Relaxed crystal structures

Ag4ZrSe4 (I-42m), relaxed in r2SCAN+rVV10:
{"group": "I-42m", "cell": {"a": 6.235, "c": 11.824}, "sites": [["Ag", "4c", 0, 0.5, 0], ["Ag", "4e", 0, 0, 0.2642], ["Zr", "2a", 0, 0, 0], ["Se", "8i", 0.2375, 0.2375, 0.1251]]}

Cu4ZrS4 (I-42m), relaxed in r2SCAN+rVV10:
{"group": "I-42m", "cell": {"a": 5.522, "c": 10.686}, "sites": [["Cu", "4c", 0, 0.5, 0], ["Cu", "4e", 0, 0, 0.2609], ["Zr", "2a", 0, 0, 0], ["S", "8i", 0.2479, 0.2479, 0.3715]]}

Ag4TiS4 (I-42m), relaxed in r2SCAN+rVV10:
{"group": "I-42m", "cell": {"a": 6.062, "c": 9.944}, "sites": [["Ag", "4c", 0, 0.5, 0], ["Ag", "4e", 0, 0, 0.3518], ["Ti", "2a", 0, 0, 0], ["S", "8i", 0.2104, 0.2104, 0.1407]]}

Li4TiS4 (I-42m), relaxed in r2SCAN+rVV10:
{"group": "I-42m", "cell": {"a": 5.846, "c": 10.607}, "sites": [["Li", "4c", 0, 0.5, 0], ["Li", "4e", 0, 0, 0.2847], ["Ti", "2a", 0, 0, 0], ["S", "8i", 0.2221, 0.2221, 0.122]]}

Cu4TiSe4 (I-42m), relaxed in r2SCAN+rVV10:
{"group": "I-42m", "cell": {"a": 5.593, "c": 11.162}, "sites": [["Cu", "4c", 0, 0.5, 0], ["Cu", "4e", 0, 0, 0.2471], ["Ti", "2a", 0, 0, 0], ["Se", "8i", 0.2506, 0.2506, 0.1253]]}
